Relaxed surfaces of ZrSnPt6 (Fm-3m)

Miller indices refer to the conventional cell with roughly a = 8.0 Å. A slab's termination, or an adsorbate's site, needn't be the most stable one. Unless it was free, the lattice is the bulk crystal's, which may come from another functional.

A (111) slab (18 Pt, 3 Sn and 3 Zr atoms), relaxed in r2SCAN with the first 8 atoms held:
24
Lattice="5.6917 0 0 -2.8458 4.9291 0 0 0 26.6181" pbc="T T F"
Pt 0 1.643 12.147
Sn 2.846 1.643 12.147
Pt -1.423 4.108 12.147
Pt 1.423 4.108 12.147
Pt 1.423 0.822 14.471
Pt 4.269 0.822 14.471
Zr 0 3.286 14.471
Pt 2.846 3.286 14.471
Sn 0 3.286 7.343
Pt 1.405 0.811 7.553
Pt 4.286 0.811 7.553
Pt 2.846 3.307 7.553
Zr 0 0 9.722
Pt -1.419 2.467 9.853
Pt 1.419 2.467 9.853
Pt 0 4.925 9.853
Pt 2.846 0.003 16.783
Pt 1.426 2.463 16.783
Pt 4.266 2.463 16.783
Sn 0 0 16.856
Pt 0 1.62 19.095
Zr 2.846 1.643 19.103
Pt -1.443 4.119 19.095
Pt 1.443 4.119 19.095

A (331) slab (36 Pt, 6 Sn and 6 Zr atoms), relaxed in r2SCAN with the first 20 atoms held:
48
Lattice="5.6917 0 0 2.8458 12.4047 0 0 0 26.0798" pbc="T T F"
Sn 2.846 0.653 11.193
Pt 5.692 0.653 11.193
Pt 4.269 6.855 11.193
Pt 7.115 6.855 11.193
Pt 1.423 2.938 12.117
Pt 4.269 2.938 12.117
Pt 2.846 9.14 12.117
Zr 5.692 9.14 12.117
Pt 2.846 5.223 13.04
Sn 5.692 5.223 13.04
Pt 4.269 11.425 13.04
Pt 7.115 11.425 13.04
Pt 2.846 1.306 13.963
Zr 5.692 1.306 13.963
Pt 4.269 7.508 13.963
Pt 7.115 7.508 13.963
Pt 1.423 3.591 14.887
Pt 4.269 3.591 14.887
Sn 2.846 9.793 14.887
Pt 5.692 9.793 14.887
Sn 5.692 4.12 7.573
Pt 2.846 4.018 7.668
Pt 1.443 6.267 8.47
Pt 4.248 6.267 8.47
Pt 2.846 0.048 8.638
Zr 5.692 0.051 8.575
Pt 1.389 2.28 9.212
Pt 4.303 2.28 9.212
Sn 2.846 8.498 9.234
Pt 5.692 8.492 9.428
Zr 2.846 4.628 10.229
Pt 4.234 10.704 10.152
Pt 7.15 10.704 10.152
Pt 5.692 4.571 10.318
Pt 5.692 5.933 15.847
Pt 4.302 12.116 15.755
Pt 7.082 12.116 15.755
Zr 2.846 5.853 15.967
Pt 5.692 1.907 16.605
Pt 4.255 8.156 16.713
Pt 7.128 8.156 16.713
Pt 1.355 4.205 17.511
Pt 4.337 4.205 17.511
Pt 2.846 10.318 17.529
Zr 5.692 10.457 17.618
Pt 1.355 0.143 18.407
Pt 4.337 0.143 18.407
Sn 2.846 2.282 18.419

A (211) slab (42 Pt, 7 Sn and 7 Zr atoms), relaxed in r2SCAN with the first 24 atoms held:
56
Lattice="5.6917 0 0 0 13.9417 0 0 0 25.6798" pbc="T T F"
Zr 0 0 10.786
Pt 2.846 0 10.786
Sn 0 6.971 10.786
Pt 2.846 6.971 10.786
Pt 1.423 4.647 11.608
Pt 4.269 4.647 11.608
Pt 1.423 11.618 11.608
Pt 4.269 11.618 11.608
Pt 0 2.324 12.429
Sn 2.846 2.324 12.429
Pt 0 9.294 12.429
Zr 2.846 9.294 12.429
Pt 1.423 0 13.251
Pt 4.269 0 13.251
Pt 1.423 6.971 13.251
Pt 4.269 6.971 13.251
Zr 0 4.647 14.072
Pt 2.846 4.647 14.072
Sn 0 11.618 14.072
Pt 2.846 11.618 14.072
Pt 1.423 2.324 14.894
Pt 4.269 2.324 14.894
Pt 1.423 9.294 14.894
Pt 4.269 9.294 14.894
Sn 0 2.193 7.539
Pt 2.846 9.053 7.649
Pt 2.846 2.175 7.712
Zr 0 9.239 7.662
Sn 2.846 11.586 8.022
Pt 1.366 6.884 8.403
Pt 4.325 6.884 8.403
Pt 1.388 13.82 8.431
Pt 4.303 13.82 8.431
Pt 0 4.563 9.045
Zr 2.846 4.595 9.002
Pt 0 11.514 9.063
Pt 1.417 2.345 10.014
Pt 4.275 2.345 10.014
Pt 1.433 9.354 10.003
Pt 4.258 9.354 10.003
Pt 0 13.859 15.635
Pt 0 6.92 15.664
Sn 2.846 6.942 15.717
Zr 2.846 0.003 15.753
Pt 1.395 4.628 16.533
Pt 4.296 4.628 16.533
Pt 1.417 11.608 16.619
Pt 4.274 11.608 16.619
Pt 2.846 2.37 17.314
Zr 0 9.3 17.349
Pt 2.846 9.382 17.369
Sn 0 2.424 17.507
Pt 1.431 0.1 17.962
Pt 4.26 0.1 17.962
Pt 1.434 7.147 18.005
Pt 4.258 7.147 18.005

A (311) slab (30 Pt, 5 Sn and 5 Zr atoms), relaxed in r2SCAN with the first 16 atoms held:
40
Lattice="5.6917 0 0 -2.8458 9.4386 0 0 0 25.9212" pbc="T T F"
Pt 0 4.29 11.14
Zr 2.846 4.29 11.14
Pt -1.423 9.01 11.14
Pt 1.423 9.01 11.14
Pt 1.423 2.145 12.354
Pt 4.269 2.145 12.354
Sn 0 6.864 12.354
Pt 2.846 6.864 12.354
Zr 0 0 13.567
Pt 2.846 0 13.567
Pt -1.423 4.719 13.567
Pt 1.423 4.719 13.567
Pt 0 2.574 14.781
Sn 2.846 2.574 14.781
Pt -1.423 7.293 14.781
Pt 1.423 7.293 14.781
Sn 2.846 5.947 7.517
Pt 1.404 1.15 7.714
Pt 4.288 1.15 7.714
Pt 0 5.953 7.683
Pt 2.846 8.405 8.595
Zr 0 8.564 8.607
Pt 1.468 3.836 8.748
Pt 4.223 3.836 8.748
Sn 0 1.715 9.945
Pt 2.846 1.757 9.984
Pt -1.422 6.444 9.968
Pt 1.422 6.444 9.968
Pt 2.846 5.135 15.921
Pt 1.42 0.404 15.969
Pt 4.272 0.404 15.969
Zr 0 5.191 15.977
Pt 1.45 3.064 17.257
Pt 4.241 3.064 17.257
Pt 0 7.886 17.303
Pt -1.387 5.668 18.178
Pt 1.387 5.668 18.178
Sn 2.846 7.921 18.156
Zr 2.846 0.921 18.285
Pt 0 1.034 18.274
